Relaxed crystal structures

Y5Tl3 (P63/mcm), relaxed in r2SCAN:
{"group": "P6_3/mcm", "cell": {"a": 9, "c": 6.682}, "sites": [["Y", "4d", "1/3", "2/3", 0], ["Y", "6g", 0.2387, 0, 0.25], ["Tl", "6g", 0.5986, 0, 0.25]]}

Y3Tl5 (Cmcm), relaxed in r2SCAN:
{"group": "Cmcm", "cell": {"a": 10.025, "b": 8.119, "c": 10.485}, "sites": [["Y", "4c", 0, 0.6189, 0.25], ["Y", "8e", 0.2047, 0, 0], ["Tl", "4c", 0, 0.0055, 0.25], ["Tl", "8f", 0, 0.3044, 0.461], ["Tl", "8g", 0.2199, 0.2931, 0.25]]}

YAuBi (Pnma), relaxed in r2SCAN:
{"group": "Pnma", "cell": {"a": 7.401, "b": 4.138, "c": 10.124}, "sites": [["Y", "4c", -0.0326, 0.25, 0.6968], ["Au", "4c", 0.3325, 0.25, 0.3693], ["Bi", "4c", 0.2305, 0.25, 0.0766]]}

YAuPb (Pnma), no spin, relaxed in r2SCAN:
{"group": "Pnma", "cell": {"a": 7.448, "b": 4.722, "c": 8.359}, "sites": [["Y", "4c", -0.0033, 0.25, 0.7203], ["Au", "4c", 0.3253, 0.25, 0.4156], ["Pb", "4c", 0.2369, 0.25, 0.0887]]}

YTl2 (Imma), relaxed in r2SCAN:
{"group": "Imma", "cell": {"a": 4.559, "b": 7.403, "c": 9.738}, "sites": [["Y", "4e", 0, 0.25, 0.5736], ["Tl", "8h", 0, 0.0455, 0.1508]]}

Y2ScTl3 (P-3m1), relaxed in r2SCAN:
{"group": "P-3m1", "cell": {"a": 5.258, "c": 6.459}, "sites": [["Sc", "1a", 0, 0, 0], ["Y", "2d", "1/3", "2/3", 0.6774], ["Tl", "1b", 0, 0, 0.5], ["Tl", "2d", "1/3", "2/3", 0.1669]]}

Y2AuBi (I4/mmm), relaxed in r2SCAN:
{"group": "I4/mmm", "cell": {"a": 5.105, "c": 7.942}, "sites": [["Y", "4d", 0, 0.5, 0.25], ["Au", "2a", 0, 0, 0], ["Bi", "2b", 0, 0, 0.5]]}

YBi (Pm-3m), relaxed in r2SCAN:
{"group": "Pm-3m", "cell": {"a": 3.885}, "sites": [["Y", "1a", 0, 0, 0], ["Bi", "1b", 0.5, 0.5, 0.5]]}

Y2Tl3 (Fdd2), no spin, relaxed in r2SCAN:
{"group": "Fdd2", "cell": {"a": 10.961, "b": 15.568, "c": 6.315}, "sites": [["Y", "16b", 0.1899, 0.0529, 0], ["Tl", "16b", 0.1885, 0.1406, 0.4814], ["Tl", "8a", 0, 0, 0.6426]]}

YTl2 (I41/amd), relaxed in r2SCAN:
{"group": "I4_1/amd", "origin": 1, "cell": {"a": 4.635, "c": 29.925}, "sites": [["Y", "8e", 0, 0, 0.0767], ["Tl", "8e", 0, 0, 0.252], ["Tl", "8e", 0, 0, 0.4111]]}
